Relaxed crystal structures

Sn2Si2O7 (P-1), relaxed in r2SCAN:
{"group": "P-1", "cell": {"a": 6.619, "b": 6.682, "c": 12.804, "alpha": 80.32, "beta": 84.9, "gamma": 82.83}, "sites": [["Sn", "2i", 0.0655, 0.2563, 0.3812], ["Sn", "2i", 0.1563, 0.7422, 0.8592], ["Sn", "2i", 0.3476, 0.5802, 0.15], ["Sn", "2i", 0.4232, 0.8098, 0.36], ["Si", "2i", 0.0593, 0.2151, 0.7022], ["Si", "2i", 0.149, 0.2241, 0.9258], ["Si", "2i", 0.3551, 0.1056, 0.1278], ["Si", "2i", 0.4324, 0.7115, 0.6291], ["O", "2i", 0.0587, 0.5717, 0.2701], ["O", "2i", 0.0718, 0.7474, 0.0114], ["O", "2i", 0.1022, 0.8982, 0.3507], ["O", "2i", 0.1179, 0.0888, 0.8287], ["O", "2i", 0.1473, 0.2275, 0.1794], ["O", "2i", 0.2176, 0.7624, 0.7006], ["O", "2i", 0.2368, 0.4365, 0.8789], ["O", "2i", 0.2718, 0.2228, 0.6328], ["O", "2i", 0.3062, 0.0871, 0.0069], ["O", "2i", 0.3618, 0.714, 0.5128], ["O", "2i", 0.4092, 0.8783, 0.1954], ["O", "2i", 0.4129, 0.1204, 0.3633], ["O", "2i", 0.4554, 0.7641, 0.8727], ["O", "2i", 0.4519, 0.5116, 0.3207]]}

Ca3SiO5 (R3m), relaxed in r2SCAN:
{"group": "R3m", "cell": {"a": 7.118, "c": 25.142}, "sites": [["Ca", "9b", 0.1505, 0.8495, 0], ["Ca", "9b", 0.1663, 0.8337, 0.7769], ["Ca", "9b", 0.1828, 0.8172, 0.5547], ["Si", "3a", 0, 0, 0.2239], ["Si", "3a", 0, 0, 0.4379], ["Si", "3a", 0, 0, 0.6587], ["O", "3a", 0, 0, 0.059], ["O", "3a", 0, 0, 0.1595], ["O", "3a", 0, 0, 0.3721], ["O", "3a", 0, 0, 0.5928], ["O", "3a", 0, 0, 0.8294], ["O", "3a", 0, 0, 0.945], ["O", "9b", 0.1239, 0.8761, 0.6815], ["O", "9b", 0.125, 0.875, 0.4599], ["O", "9b", 0.208, 0.792, 0.9109]]}
